Relaxed structures: Mg2C3

In Mg2C3, one Mg atom in 24 was replaced by Al, Sn or Sb. All runs used one cell of 60 atoms, in which the atoms and the lattice relaxed.

Al substituting for Mg in Mg2C3 (C2/m), 1 in 24, relaxed in r2SCAN:
60
Lattice="3.5963 6.9811 -4.9861 -3.5963 6.9811 4.9861 9.4056 0 -0.1435" pbc="T T T"
C 8.296 6.981 -5.053
C 3.606 6.981 -4.933
C 8.885 6.981 -3.864
C 4.187 6.981 -3.73
Mg 6.503 6.981 -3.551
Mg 11.165 6.981 -3.598
Al 4.194 6.981 -1.708
Mg 4.17 2.333 -1.566
Mg 8.886 2.345 -1.631
Mg 6.533 4.661 -1.618
Mg 8.893 6.981 -1.631
Mg 6.533 9.301 -1.618
Mg 4.17 11.629 -1.566
Mg 8.886 11.617 -1.631
Mg 1.839 4.667 -1.542
Mg 1.839 9.295 -1.542
C 6.447 2.341 -1.283
C 8.823 4.684 -1.33
C 4.142 4.823 -1.269
C 1.89 6.981 -1.254
C 6.338 6.981 -1.304
C 4.142 9.139 -1.269
C 8.823 9.278 -1.33
C 6.447 11.621 -1.283
C 1.778 2.346 -1.237
C 1.778 11.616 -1.237
C 7.053 2.336 -0.104
C 4.708 4.713 -0.062
C 6.979 6.981 -0.133
C 4.708 9.249 -0.062
C 7.053 11.626 -0.104
C 2.357 2.341 -0.044
C 0.005 4.671 0.003
C 2.406 6.981 -0.025
C 0.005 9.291 0.003
C 2.357 11.622 -0.044
C 7.61 6.981 1.034
C 2.936 2.331 1.147
C 7.652 2.327 1.075
C 5.271 4.646 1.125
C 5.271 9.316 1.125
C 2.936 11.631 1.147
C 7.652 11.636 1.075
C 0.581 4.659 1.195
C 2.911 6.981 1.194
C 0.581 9.303 1.195
Mg 5.227 2.313 1.425
Mg 7.579 4.651 1.384
Mg 5.198 6.981 1.432
Mg 7.579 9.311 1.384
Mg 5.227 11.649 1.425
Mg 0.535 2.347 1.491
Mg 2.868 4.655 1.479
Mg 0.528 6.981 1.518
Mg 2.868 9.307 1.479
Mg 0.535 11.615 1.491
Mg -1.782 6.981 3.424
Mg 2.92 6.981 3.404
C 0.502 6.981 3.741
C 5.246 6.981 3.701

Al substituting for Mg in Mg2C3 (C2/m), 1 in 24, relaxed in PBEsol:
60
Lattice="3.5968 6.9565 -4.9249 -3.5968 6.9565 4.9249 9.4723 0 -0.0944" pbc="T T T"
C 8.331 6.957 -4.97
C 3.606 6.957 -4.868
C 8.96 6.957 -3.797
C 4.23 6.957 -3.682
Mg 6.532 6.957 -3.497
Mg 11.227 6.957 -3.518
Mg 8.944 2.332 -1.562
Mg 6.573 4.64 -1.561
Al 4.237 6.957 -1.645
Mg 8.963 6.957 -1.557
Mg 6.573 9.273 -1.561
Mg 8.944 11.581 -1.562
Mg 4.192 2.329 -1.521
Mg 1.843 4.649 -1.508
Mg 1.843 9.264 -1.508
Mg 4.192 11.584 -1.521
C 8.843 4.658 -1.265
C 8.843 9.255 -1.265
C 1.755 2.334 -1.209
C 6.456 2.33 -1.228
C 4.131 4.8 -1.225
C 1.829 6.957 -1.216
C 6.337 6.957 -1.244
C 4.131 9.114 -1.225
C 1.755 11.579 -1.209
C 6.456 11.583 -1.228
C 7.104 2.326 -0.068
C 7.038 6.957 -0.102
C 7.104 11.587 -0.068
C 2.374 2.331 -0.031
C 0.002 4.647 0
C 4.742 4.682 -0.037
C 2.415 6.957 -0.016
C 4.742 9.231 -0.037
C 0.002 9.266 0
C 2.374 11.582 -0.031
C 7.708 6.957 1.048
C 2.993 2.324 1.143
C 7.743 2.318 1.095
C 5.349 4.629 1.134
C 5.349 9.284 1.134
C 2.993 11.589 1.143
C 7.743 11.595 1.095
C 0.624 4.641 1.175
C 2.975 6.957 1.184
C 0.624 9.272 1.175
Mg 5.27 2.308 1.429
Mg 7.641 4.636 1.399
Mg 5.245 6.957 1.428
Mg 7.641 9.277 1.399
Mg 5.27 11.605 1.429
Mg 0.546 2.336 1.471
Mg 2.897 4.64 1.468
Mg 0.538 6.957 1.493
Mg 2.897 9.273 1.468
Mg 0.546 11.577 1.471
Mg -1.78 6.957 3.393
Mg 2.964 6.957 3.399
C 0.492 6.957 3.72
C 5.27 6.957 3.708

Sn substituting for Mg in Mg2C3 (C2/m), 1 in 24, relaxed in r2SCAN:
60
Lattice="3.6892 7.0778 -4.9298 -3.6892 7.0778 4.9298 9.6413 0 -0.1334" pbc="T T T"
C 3.694 7.078 -4.919
C 9.196 7.078 -3.881
C 4.475 7.078 -3.842
Mg 6.728 7.078 -3.576
Mg 11.446 7.078 -3.532
Mg 9.126 7.078 -1.662
Mg 9.102 2.35 -1.608
Mg 6.751 4.686 -1.596
Mg 6.751 9.47 -1.596
Mg 9.102 11.805 -1.608
Mg 4.276 2.312 -1.536
Mg 1.865 4.694 -1.494
Sn 4.395 7.078 -1.49
Mg 1.865 9.462 -1.494
Mg 4.276 11.844 -1.536
C 6.822 7.078 -1.378
C 6.621 2.343 -1.252
C 9.02 4.684 -1.316
C 9.02 9.472 -1.316
C 6.621 11.813 -1.252
C 1.749 2.351 -1.182
C 4.194 4.559 -1.229
C 4.194 9.597 -1.229
C 1.749 11.804 -1.182
C 1.677 7.078 -1.132
C 7.25 2.346 -0.09
C 4.834 4.582 -0.07
C 9.624 4.707 -0.141
C 7.322 7.078 -0.147
C 9.624 9.449 -0.141
C 4.834 9.574 -0.07
C 7.25 11.809 -0.09
C 2.401 2.374 -0.03
C 2.401 11.781 -0.03
C 2.238 7.078 0.064
C 7.879 2.34 1.079
C 3.055 2.389 1.12
C 5.463 4.719 1.084
C 7.791 7.078 1.084
C 5.463 9.437 1.084
C 3.055 11.767 1.12
C 7.879 11.816 1.079
C 0.596 4.728 1.166
C 2.899 7.078 1.208
C 0.596 9.427 1.166
Mg 5.367 2.375 1.386
Mg 2.921 4.745 1.444
Mg 7.754 4.715 1.385
Mg 5.29 7.078 1.377
Mg 2.921 9.411 1.444
Mg 7.754 9.441 1.385
Mg 5.367 11.781 1.386
Mg 0.545 2.427 1.459
Mg 0.445 7.078 1.499
Mg 0.545 11.728 1.459
Mg 2.996 7.078 3.402
Mg -1.868 7.078 3.46
C 0.437 7.078 3.723
C 5.28 7.078 3.672
C 1.141 7.078 4.843

Sb substituting for Mg in Mg2C3 (C2/m), 1 in 24, relaxed in r2SCAN:
60
Lattice="3.6809 7.0606 -5.0035 -3.6809 7.0606 5.0035 9.5613 0 -0.1908" pbc="T T T"
C 3.685 7.061 -4.982
C 4.459 7.061 -3.883
C 9.098 7.061 -3.947
Mg 6.705 7.061 -3.639
Mg 11.337 7.061 -3.596
Mg 9.042 2.341 -1.693
Mg 6.694 4.679 -1.67
Sb 4.278 7.061 -1.68
Mg 9.035 7.061 -1.718
Mg 6.694 9.442 -1.67
Mg 9.042 11.78 -1.693
Mg 4.249 2.305 -1.589
Mg 4.249 11.816 -1.589
Mg 1.857 4.677 -1.528
Mg 1.857 9.444 -1.528
C 8.963 4.669 -1.385
C 6.753 7.061 -1.437
C 8.963 9.452 -1.385
C 6.603 2.322 -1.306
C 4.214 4.572 -1.293
C 4.214 9.549 -1.293
C 6.603 11.8 -1.306
C 1.772 2.355 -1.221
C 1.772 11.767 -1.221
C 1.658 7.061 -1.125
C 9.54 4.699 -0.196
C 7.237 7.061 -0.194
C 9.54 9.422 -0.196
C 7.194 2.33 -0.124
C 4.804 4.595 -0.102
C 4.804 9.526 -0.102
C 7.194 11.792 -0.124
C 2.389 2.378 -0.049
C 2.389 11.743 -0.049
C 2.227 7.061 0.07
C 7.787 2.325 1.064
C 3.005 2.394 1.122
C 5.375 4.707 1.081
C 7.681 7.061 1.054
C 5.375 9.414 1.081
C 3.005 11.727 1.122
C 7.787 11.796 1.064
C 0.565 4.728 1.184
C 2.871 7.061 1.226
C 0.565 9.393 1.184
Mg 5.311 2.364 1.389
Mg 7.68 4.71 1.364
Mg 5.253 7.061 1.368
Mg 7.68 9.411 1.364
Mg 5.311 11.757 1.389
Mg 0.538 2.451 1.472
Mg 2.898 4.742 1.465
Mg 0.44 7.061 1.518
Mg 2.898 9.379 1.465
Mg 0.538 11.67 1.472
Mg 2.963 7.061 3.403
Mg -1.876 7.061 3.481
C 5.305 7.061 3.645
C 0.445 7.061 3.751
C 1.109 7.061 4.895

Sb substituting for Mg in Mg2C3 (C2/m), 1 in 24, relaxed in PBEsol:
60
Lattice="3.669 7.03 -4.9421 -3.669 7.03 4.9421 9.6042 0 -0.1342" pbc="T T T"
C 3.672 7.03 -4.909
C 9.14 7.03 -3.873
C 4.494 7.03 -3.843
Mg 6.718 7.03 -3.592
Mg 11.354 7.03 -3.52
Mg 9.069 2.343 -1.609
Mg 6.71 4.66 -1.612
Sb 4.307 7.03 -1.628
Mg 9.051 7.03 -1.637
Mg 6.71 9.4 -1.612
Mg 9.069 11.717 -1.609
Mg 4.269 2.301 -1.54
Mg 1.862 4.667 -1.499
Mg 1.862 9.393 -1.499
Mg 4.269 11.759 -1.54
C 6.711 7.03 -1.383
C 6.592 2.322 -1.251
C 8.969 4.67 -1.312
C 8.969 9.39 -1.312
C 6.592 11.738 -1.251
C 1.74 2.349 -1.19
C 4.202 4.57 -1.25
C 4.202 9.49 -1.25
C 1.74 11.711 -1.19
C 1.652 7.03 -1.118
C 7.224 2.332 -0.084
C 4.827 4.583 -0.069
C 9.586 4.691 -0.136
C 7.229 7.03 -0.146
C 9.586 9.369 -0.136
C 4.827 9.477 -0.069
C 7.224 11.728 -0.084
C 2.403 2.374 -0.038
C 2.403 11.686 -0.038
C 2.242 7.03 0.072
C 7.861 2.322 1.086
C 3.059 2.385 1.117
C 5.432 4.69 1.104
C 7.744 7.03 1.079
C 5.432 9.37 1.104
C 3.059 11.675 1.117
C 7.861 11.739 1.086
C 0.605 4.709 1.173
C 2.937 7.03 1.205
C 0.605 9.351 1.173
Mg 0.551 2.436 1.445
Mg 5.344 2.352 1.4
Mg 7.723 4.686 1.391
Mg 5.288 7.03 1.401
Mg 7.723 9.374 1.391
Mg 0.551 11.624 1.445
Mg 5.344 11.708 1.4
Mg 2.926 4.719 1.456
Mg 0.452 7.03 1.504
Mg 2.926 9.341 1.456
Mg 2.998 7.03 3.399
Mg -1.851 7.03 3.462
C 0.443 7.03 3.73
C 5.293 7.03 3.685
C 1.147 7.03 4.856
